Relaxed surfaces of LaMg4Ni2 (P42/mnm)

Miller indices refer to the conventional cell with roughly a = 8.6 Å, c = 3.9 Å. A slab's termination, or an adsorbate's site, needn't be the most stable one. Unless it was free, the lattice is the bulk crystal's, which may come from another functional.

A (211) slab with N added as an adsorbate (8 La, 32 Mg, 1 N and 16 Ni atoms), relaxed in RPBE with the first 28 atoms held:
57
Lattice="9.6031 0 0 -3.041 11.2595 0 0 0 25.8625" pbc="T T F"
Mg 3.665 10.309 6.497
Mg 4.978 7.556 6.942
Ni 5.786 1.461 7.078
Mg 3.311 2.371 7.289
La 6.41 4.21 7.603
Mg 2.91 5.497 7.554
Mg 0.038 6.613 7.587
Ni 1.209 0.702 7.716
Ni 2.432 8.15 7.673
La 0.425 10.131 7.662
Mg 0.487 3.379 7.76
Mg 8.144 1.181 8.289
Mg 6.475 9.687 8.436
Ni 7.132 6.998 8.467
Ni 4.298 3.877 9.362
Mg 5.138 1.29 9.498
Mg 3.513 9.759 9.55
Ni -0.504 2.875 10.195
Mg 1.76 4.554 10.231
Mg 1.598 7.599 10.186
La 1.72 0.911 10.296
Mg -1.112 5.514 10.292
La 5.016 6.552 10.297
Ni 0.95 10.236 10.447
Mg -1.319 8.574 10.492
Mg 6.577 3.431 10.973
Ni 5.729 9.281 11.135
Mg 7.871 0.642 11.333
Mg 3.674 3.435 12.08
Ni 2.741 6.024 12.232
Mg 4.97 0.666 12.338
Ni 7.462 5.141 12.812
Mg 0.151 6.676 12.773
La 0.15 3.141 13.109
La 3.478 8.874 13.144
Mg 6.919 7.769 13.184
Mg 0.043 9.805 13.155
Mg -2.878 10.763 13.266
Ni 2.534 1.207 13.422
Mg 6.294 2.914 13.83
Mg 4.896 5.641 13.885
Ni 7.28 0.488 13.983
N 1.771 9.377 14.799
Mg 1.849 5.755 14.951
Ni 0.525 8.011 14.996
Mg 3.241 3.184 15.172
Ni 5.496 7.701 15.502
La 4.815 0.174 15.649
La 7.91 5.491 15.641
Mg 1.197 0.934 15.747
Ni 0.57 3.535 15.7
Mg -1.694 8.955 15.927
Mg 5.196 10.242 16.011
Mg 7.954 2.07 16.149
Ni 5.723 3.609 16.16
Mg 2.895 8.228 16.307
Mg 4.521 5.742 16.95

A (211) slab with N added as an adsorbate (8 La, 32 Mg, 1 N and 16 Ni atoms), relaxed in RPBE with the first 28 atoms held:
57
Lattice="9.6031 0 0 -3.041 11.2595 0 0 0 25.8625" pbc="T T F"
Mg 3.665 10.309 6.497
Mg 4.978 7.556 6.942
Ni 5.786 1.461 7.078
Mg 3.311 2.371 7.289
La 6.41 4.21 7.603
Mg 2.91 5.497 7.554
Mg 0.038 6.613 7.587
Ni 1.209 0.702 7.716
Ni 2.432 8.15 7.673
La 0.425 10.131 7.662
Mg 0.487 3.379 7.76
Mg 8.144 1.181 8.289
Mg 6.475 9.687 8.436
Ni 7.132 6.998 8.467
Ni 4.298 3.877 9.362
Mg 5.138 1.29 9.498
Mg 3.513 9.759 9.55
Ni -0.504 2.875 10.195
Mg 1.76 4.554 10.231
Mg 1.598 7.599 10.186
La 1.72 0.911 10.296
Mg -1.112 5.514 10.292
La 5.016 6.552 10.297
Ni 0.95 10.236 10.447
Mg -1.319 8.574 10.492
Mg 6.577 3.431 10.973
Ni 5.729 9.281 11.135
Mg 7.871 0.642 11.333
Mg 3.73 3.382 12.024
Ni 2.943 6.002 12.254
Mg 4.996 0.64 12.643
Mg 0.374 6.619 12.804
Ni 7.717 5.051 12.854
Mg 7.05 7.627 12.967
Mg 0.15 9.647 13.007
Ni 2.356 0.957 13.115
La 0.27 3.006 13.081
La 3.637 8.711 13.131
Mg 6.716 10.59 13.23
Mg 6.597 2.855 13.78
Mg 5.146 5.509 13.919
Ni 7.205 0.223 14.188
Mg 2.123 5.391 14.814
Mg 3.365 2.581 14.9
Ni 1.486 8.05 15.001
Ni 6.294 7.535 15.415
Mg 1.369 0.649 15.691
Ni 5.641 1.598 15.677
Ni 0.76 3.268 15.661
La 8.116 5.427 15.666
Mg -1.078 8.867 15.662
Mg 5.503 9.924 15.959
N 5.666 5.869 16.093
La 1.977 10.513 16.075
Mg 8.179 1.809 16.206
Mg 3.937 7.169 16.365
Mg 5.221 3.974 16.73

A (211) slab with O added as an adsorbate (8 La, 32 Mg, 16 Ni and 1 O atoms), relaxed in RPBE with the first 28 atoms held:
57
Lattice="9.6031 0 0 -3.041 11.2595 0 0 0 25.8625" pbc="T T F"
Mg 3.665 10.309 6.497
Mg 4.978 7.556 6.942
Ni 5.786 1.461 7.078
Mg 3.311 2.371 7.289
La 6.41 4.21 7.603
Mg 2.91 5.497 7.554
Mg 0.038 6.613 7.587
Ni 1.209 0.702 7.716
Ni 2.432 8.15 7.673
La 0.425 10.131 7.662
Mg 0.487 3.379 7.76
Mg 8.144 1.181 8.289
Mg 6.475 9.687 8.436
Ni 7.132 6.998 8.467
Ni 4.298 3.877 9.362
Mg 5.138 1.29 9.498
Mg 3.513 9.759 9.55
Ni -0.504 2.875 10.195
Mg 1.76 4.554 10.231
Mg 1.598 7.599 10.186
La 1.72 0.911 10.296
Mg -1.112 5.514 10.292
La 5.016 6.552 10.297
Ni 0.95 10.236 10.447
Mg -1.319 8.574 10.492
Mg 6.577 3.431 10.973
Ni 5.729 9.281 11.135
Mg 7.871 0.642 11.333
Mg 3.725 3.358 12.005
Ni 2.835 6.005 12.208
Mg 5.028 0.578 12.384
Mg 0.292 6.704 12.843
Ni 7.616 5.048 12.89
Mg 0.083 9.751 13.048
La 0.293 3.103 13.096
La 3.602 8.747 13.126
Mg -2.806 10.738 13.149
Ni 2.499 1.123 13.193
Mg 6.984 7.67 13.176
Mg 6.443 2.742 13.847
Mg 5.04 5.491 13.754
Ni 7.333 0.186 14.043
Mg 2.108 5.654 14.908
Ni 1.371 8.315 14.913
Mg 3.422 2.876 15.035
La 8.115 5.265 15.645
Ni 5.98 7.106 15.617
Mg 1.459 0.776 15.669
Ni 0.767 3.418 15.654
La 2.145 11.109 15.739
Mg -1.147 8.77 15.861
Mg 5.693 9.851 15.951
Mg 8.216 1.808 16.081
Ni 5.728 2.562 16.259
Mg 3.517 7.8 16.464
O -2.088 10.362 16.454
Mg 4.854 4.988 16.839

A (211) slab with O added as an adsorbate (8 La, 32 Mg, 16 Ni and 1 O atoms), relaxed in RPBE with the first 28 atoms held:
57
Lattice="9.6031 0 0 -3.041 11.2595 0 0 0 25.8625" pbc="T T F"
Mg 3.665 10.309 6.497
Mg 4.978 7.556 6.942
Ni 5.786 1.461 7.078
Mg 3.311 2.371 7.289
La 6.41 4.21 7.603
Mg 2.91 5.497 7.554
Mg 0.038 6.613 7.587
Ni 1.209 0.702 7.716
Ni 2.432 8.15 7.673
La 0.425 10.131 7.662
Mg 0.487 3.379 7.76
Mg 8.144 1.181 8.289
Mg 6.475 9.687 8.436
Ni 7.132 6.998 8.467
Ni 4.298 3.877 9.362
Mg 5.138 1.29 9.498
Mg 3.513 9.759 9.55
Ni -0.504 2.875 10.195
Mg 1.76 4.554 10.231
Mg 1.598 7.599 10.186
La 1.72 0.911 10.296
Mg -1.112 5.514 10.292
La 5.016 6.552 10.297
Ni 0.95 10.236 10.447
Mg -1.319 8.574 10.492
Mg 6.577 3.431 10.973
Ni 5.729 9.281 11.135
Mg 7.871 0.642 11.333
Mg 3.725 3.415 12.057
Ni 2.814 6.002 12.26
Mg 4.971 0.604 12.4
Ni 7.595 5.088 12.849
Mg 0.254 6.745 12.819
La 0.246 3.12 13.125
Mg 6.92 7.69 13.122
La 3.51 8.733 13.136
Mg -0.007 9.823 13.069
Ni 2.46 1.223 13.241
Mg 6.703 10.716 13.264
Ni 7.214 0.226 13.827
Mg 6.471 2.764 13.807
Mg 5.028 5.523 13.976
Ni 1.164 8.306 14.914
Mg 1.986 5.72 14.954
Mg 3.354 3.061 15.131
La 8.05 5.392 15.638
Ni 5.822 7.61 15.57
Mg 1.356 0.865 15.654
Ni 0.663 3.457 15.716
Mg -1.341 8.929 15.791
La 5.217 0.096 15.942
Ni 5.818 3.6 16.043
Mg 5.354 10.17 16.081
Mg 8.004 1.934 16.337
Mg 3.254 7.977 16.445
O 7.135 0.211 16.949
Mg 4.954 5.68 17.165

A (211) slab with O added as an adsorbate (8 La, 32 Mg, 16 Ni and 1 O atoms), relaxed in RPBE with the first 28 atoms held:
57
Lattice="9.6031 0 0 -3.041 11.2595 0 0 0 25.8625" pbc="T T F"
Mg 3.665 10.309 6.497
Mg 4.978 7.556 6.942
Ni 5.786 1.461 7.078
Mg 3.311 2.371 7.289
La 6.41 4.21 7.603
Mg 2.91 5.497 7.554
Mg 0.038 6.613 7.587
Ni 1.209 0.702 7.716
Ni 2.432 8.15 7.673
La 0.425 10.131 7.662
Mg 0.487 3.379 7.76
Mg 8.144 1.181 8.289
Mg 6.475 9.687 8.436
Ni 7.132 6.998 8.467
Ni 4.298 3.877 9.362
Mg 5.138 1.29 9.498
Mg 3.513 9.759 9.55
Ni -0.504 2.875 10.195
Mg 1.76 4.554 10.231
Mg 1.598 7.599 10.186
La 1.72 0.911 10.296
Mg -1.112 5.514 10.292
La 5.016 6.552 10.297
Ni 0.95 10.236 10.447
Mg -1.319 8.574 10.492
Mg 6.577 3.431 10.973
Ni 5.729 9.281 11.135
Mg 7.871 0.642 11.333
Mg 3.701 3.424 12.076
Ni 2.873 6.054 12.153
Mg 5.011 0.673 12.74
Mg 0.319 6.648 12.783
Ni 7.619 5.126 12.879
Mg 7.022 7.66 13.016
Mg 0.011 9.703 13.014
La 0.169 3.039 13.09
Ni 2.362 1.023 13.205
La 3.567 8.789 13.153
Mg 6.661 10.599 13.257
Mg 6.428 3.062 13.899
Mg 5.048 5.697 13.92
Ni 7.534 0.697 13.967
Mg 2.185 5.514 14.731
Mg 3.436 2.616 15
Ni 0.875 8.131 15.107
Ni 5.557 8.069 15.127
Mg 1.059 0.846 15.648
Ni 5.822 1.138 15.556
Ni 0.883 3.449 15.589
Mg -1.68 9.031 15.749
La -1.287 5.578 15.84
Mg 4.877 10.441 16.039
La 1.259 10.6 16.165
Mg 8.15 2.33 16.389
Mg 3.307 7.705 16.373
Mg 5.477 3.423 16.929
O 7.309 4.067 17.066

A (211) slab (8 La, 32 Mg and 16 Ni atoms), relaxed in RPBE with the first 28 atoms held:
56
Lattice="9.6031 0 0 -3.041 11.2595 0 0 0 25.8625" pbc="T T F"
Mg 3.665 10.309 6.497
Mg 4.978 7.556 6.942
Ni 5.786 1.461 7.078
Mg 3.311 2.371 7.289
La 6.41 4.21 7.603
Mg 2.91 5.497 7.554
Mg 0.038 6.613 7.587
Ni 1.209 0.702 7.716
Ni 2.432 8.15 7.673
La 0.425 10.131 7.662
Mg 0.487 3.379 7.76
Mg 8.144 1.181 8.289
Mg 6.475 9.687 8.436
Ni 7.132 6.998 8.467
Ni 4.298 3.877 9.362
Mg 5.138 1.29 9.498
Mg 3.513 9.759 9.55
Ni -0.504 2.875 10.195
Mg 1.76 4.554 10.231
Mg 1.598 7.599 10.186
La 1.72 0.911 10.296
Mg -1.112 5.514 10.292
La 5.016 6.552 10.297
Ni 0.95 10.236 10.447
Mg -1.319 8.574 10.492
Mg 6.577 3.431 10.973
Ni 5.729 9.281 11.135
Mg 7.871 0.642 11.333
Mg 3.728 3.383 12.031
Ni 2.83 6.001 12.228
Mg 5.022 0.587 12.395
Ni 7.606 5.05 12.915
Mg 0.278 6.711 12.87
La 0.266 3.116 13.065
La 3.546 8.732 13.071
Mg 0.065 9.771 13.071
Mg -2.809 10.733 13.137
Ni 2.497 1.151 13.173
Mg 6.966 7.687 13.179
Mg 5.047 5.531 13.809
Mg 6.455 2.738 13.871
Ni 7.299 0.155 13.999
Mg 2.09 5.603 14.923
Ni 1.423 8.294 14.896
Mg 3.446 2.847 15.077
Mg 1.498 0.656 15.609
Ni 0.781 3.332 15.645
La 8.14 5.172 15.693
Ni 6.125 7.141 15.692
Mg -1.086 8.686 15.78
Mg 5.645 9.798 15.815
La 2.14 11.083 15.766
Mg 8.28 1.664 16.078
Ni 5.801 2.549 16.285
Mg 3.579 7.736 16.42
Mg 4.893 4.975 16.853

A (211) slab with H added as an adsorbate (1 H, 8 La, 32 Mg and 16 Ni atoms), relaxed in RPBE with the first 28 atoms held:
57
Lattice="9.6031 0 0 -3.041 11.2595 0 0 0 25.8625" pbc="T T F"
Mg 3.665 10.309 6.497
Mg 4.978 7.556 6.942
Ni 5.786 1.461 7.078
Mg 3.311 2.371 7.289
La 6.41 4.21 7.603
Mg 2.91 5.497 7.554
Mg 0.038 6.613 7.587
Ni 1.209 0.702 7.716
Ni 2.432 8.15 7.673
La 0.425 10.131 7.662
Mg 0.487 3.379 7.76
Mg 8.144 1.181 8.289
Mg 6.475 9.687 8.436
Ni 7.132 6.998 8.467
Ni 4.298 3.877 9.362
Mg 5.138 1.29 9.498
Mg 3.513 9.759 9.55
Ni -0.504 2.875 10.195
Mg 1.76 4.554 10.231
Mg 1.598 7.599 10.186
La 1.72 0.911 10.296
Mg -1.112 5.514 10.292
La 5.016 6.552 10.297
Ni 0.95 10.236 10.447
Mg -1.319 8.574 10.492
Mg 6.577 3.431 10.973
Ni 5.729 9.281 11.135
Mg 7.871 0.642 11.333
Mg 3.721 3.383 12.029
Ni 2.832 5.992 12.249
Mg 5.024 0.606 12.394
Mg 0.277 6.729 12.846
Ni 7.602 5.091 12.884
La 0.233 3.122 13.089
La 3.538 8.738 13.086
Mg 0.065 9.785 13.058
Mg -2.81 10.741 13.143
Ni 2.497 1.157 13.195
Mg 6.962 7.712 13.171
Mg 5.046 5.549 13.805
Mg 6.427 2.784 13.889
Ni 7.291 0.201 13.999
Mg 2.061 5.638 14.927
Ni 1.377 8.294 14.901
Mg 3.399 2.889 15.088
Mg 1.424 0.726 15.628
La 8.135 5.291 15.649
Ni 0.711 3.386 15.659
Ni 6.081 7.197 15.675
Mg -1.119 8.783 15.772
Mg 5.603 9.844 15.816
La 2.117 11.131 15.767
Mg 8.201 1.724 16.129
Ni 5.74 2.561 16.334
Mg 3.533 7.777 16.441
Mg 4.889 5.018 16.837
H 6.474 1.552 17.332

A (211) slab with H added as an adsorbate (1 H, 8 La, 32 Mg and 16 Ni atoms), relaxed in RPBE with the first 28 atoms held:
57
Lattice="9.6031 0 0 -3.041 11.2595 0 0 0 25.8625" pbc="T T F"
Mg 3.665 10.309 6.497
Mg 4.978 7.556 6.942
Ni 5.786 1.461 7.078
Mg 3.311 2.371 7.289
La 6.41 4.21 7.603
Mg 2.91 5.497 7.554
Mg 0.038 6.613 7.587
Ni 1.209 0.702 7.716
Ni 2.432 8.15 7.673
La 0.425 10.131 7.662
Mg 0.487 3.379 7.76
Mg 8.144 1.181 8.289
Mg 6.475 9.687 8.436
Ni 7.132 6.998 8.467
Ni 4.298 3.877 9.362
Mg 5.138 1.29 9.498
Mg 3.513 9.759 9.55
Ni -0.504 2.875 10.195
Mg 1.76 4.554 10.231
Mg 1.598 7.599 10.186
La 1.72 0.911 10.296
Mg -1.112 5.514 10.292
La 5.016 6.552 10.297
Ni 0.95 10.236 10.447
Mg -1.319 8.574 10.492
Mg 6.577 3.431 10.973
Ni 5.729 9.281 11.135
Mg 7.871 0.642 11.333
Mg 3.737 3.367 12.011
Ni 2.925 6.013 12.144
Mg 5.015 0.631 12.6
Mg 0.382 6.684 12.786
Ni 7.738 5.093 12.883
La 0.299 3.076 13.014
Ni 2.392 1.074 13.082
La 3.552 8.718 13.074
Mg 0.056 9.726 13.112
Mg 7.035 7.689 13.191
Mg 6.689 10.701 13.175
Mg 5.161 5.515 13.728
Mg 6.601 2.859 13.862
Ni 7.177 0.217 14.286
Mg 2.29 5.408 14.717
Mg 3.493 2.605 14.95
Ni 1.403 8.062 14.967
Mg 1.457 0.565 15.577
Ni 0.879 3.265 15.578
La -1.081 5.349 15.622
Ni 6.283 6.964 15.705
Mg -1.108 8.717 15.852
Mg 5.603 9.675 15.851
Ni 5.722 1.851 15.998
La 2.057 10.633 16.009
Mg 8.33 1.74 16.148
Mg 3.74 7.372 16.375
Mg 5.339 4.459 16.599
H 4.708 2.438 17.025

A (211) slab with S added as an adsorbate (8 La, 32 Mg, 16 Ni and 1 S atoms), relaxed in RPBE with the first 28 atoms held:
57
Lattice="9.6031 0 0 -3.041 11.2595 0 0 0 25.8625" pbc="T T F"
Mg 3.665 10.309 6.497
Mg 4.978 7.556 6.942
Ni 5.786 1.461 7.078
Mg 3.311 2.371 7.289
La 6.41 4.21 7.603
Mg 2.91 5.497 7.554
Mg 0.038 6.613 7.587
Ni 1.209 0.702 7.716
Ni 2.432 8.15 7.673
La 0.425 10.131 7.662
Mg 0.487 3.379 7.76
Mg 8.144 1.181 8.289
Mg 6.475 9.687 8.436
Ni 7.132 6.998 8.467
Ni 4.298 3.877 9.362
Mg 5.138 1.29 9.498
Mg 3.513 9.759 9.55
Ni -0.504 2.875 10.195
Mg 1.76 4.554 10.231
Mg 1.598 7.599 10.186
La 1.72 0.911 10.296
Mg -1.112 5.514 10.292
La 5.016 6.552 10.297
Ni 0.95 10.236 10.447
Mg -1.319 8.574 10.492
Mg 6.577 3.431 10.973
Ni 5.729 9.281 11.135
Mg 7.871 0.642 11.333
Mg 3.733 3.385 12.019
Ni 2.815 5.975 12.286
Mg 5.025 0.589 12.385
Ni 7.604 5.086 12.862
Mg 0.253 6.725 12.854
Mg 0.046 9.792 13.043
La 0.258 3.137 13.102
La 3.526 8.706 13.1
Mg -2.809 10.747 13.144
Ni 2.525 1.182 13.227
Mg 6.928 7.691 13.164
Mg 6.446 2.758 13.846
Mg 5.037 5.487 13.906
Ni 7.285 0.18 13.971
Ni 1.316 8.306 14.878
Mg 2.005 5.694 14.994
Mg 3.391 3.001 15.079
Mg 1.422 0.774 15.617
Ni 0.692 3.408 15.662
La 7.99 5.269 15.686
Ni 6.008 7.336 15.664
Mg -1.159 8.795 15.772
Mg 5.578 9.917 15.82
La 2.085 11.173 15.797
Mg 8.184 1.745 16.147
Ni 5.763 3.152 16.277
Mg 3.42 7.94 16.463
Mg 4.754 5.356 16.979
S 6.254 1.649 17.742

A (211) slab with S added as an adsorbate (8 La, 32 Mg, 16 Ni and 1 S atoms), relaxed in RPBE with the first 28 atoms held:
57
Lattice="9.6031 0 0 -3.041 11.2595 0 0 0 25.8625" pbc="T T F"
Mg 3.665 10.309 6.497
Mg 4.978 7.556 6.942
Ni 5.786 1.461 7.078
Mg 3.311 2.371 7.289
La 6.41 4.21 7.603
Mg 2.91 5.497 7.554
Mg 0.038 6.613 7.587
Ni 1.209 0.702 7.716
Ni 2.432 8.15 7.673
La 0.425 10.131 7.662
Mg 0.487 3.379 7.76
Mg 8.144 1.181 8.289
Mg 6.475 9.687 8.436
Ni 7.132 6.998 8.467
Ni 4.298 3.877 9.362
Mg 5.138 1.29 9.498
Mg 3.513 9.759 9.55
Ni -0.504 2.875 10.195
Mg 1.76 4.554 10.231
Mg 1.598 7.599 10.186
La 1.72 0.911 10.296
Mg -1.112 5.514 10.292
La 5.016 6.552 10.297
Ni 0.95 10.236 10.447
Mg -1.319 8.574 10.492
Mg 6.577 3.431 10.973
Ni 5.729 9.281 11.135
Mg 7.871 0.642 11.333
Mg 3.73 3.378 12.007
Ni 2.877 6.002 12.204
Mg 5.028 0.596 12.449
Ni 7.648 5.045 12.944
Mg 0.321 6.671 12.865
Ni 2.448 1.09 13.087
La 0.258 3.087 13.052
Mg 7.013 7.668 13.147
La 3.57 8.735 13.062
Mg 0.087 9.728 13.054
Mg -2.83 10.69 13.128
Mg 5.111 5.519 13.78
Mg 6.506 2.765 13.869
Ni 7.314 0.203 14.119
Mg 2.207 5.51 14.847
Ni 1.463 8.208 14.908
Mg 3.499 2.713 14.979
Mg 1.475 0.629 15.568
Ni 0.883 3.301 15.584
Ni 6.217 7.116 15.639
La -1.277 5.218 15.83
Mg -1.074 8.712 15.753
Mg 5.644 9.774 15.822
La 2.099 10.874 15.804
Mg 8.339 1.739 16.164
Ni 5.747 2.253 16.203
Mg 3.691 7.578 16.382
Mg 5.094 4.825 16.777
S 6.967 3.369 17.673
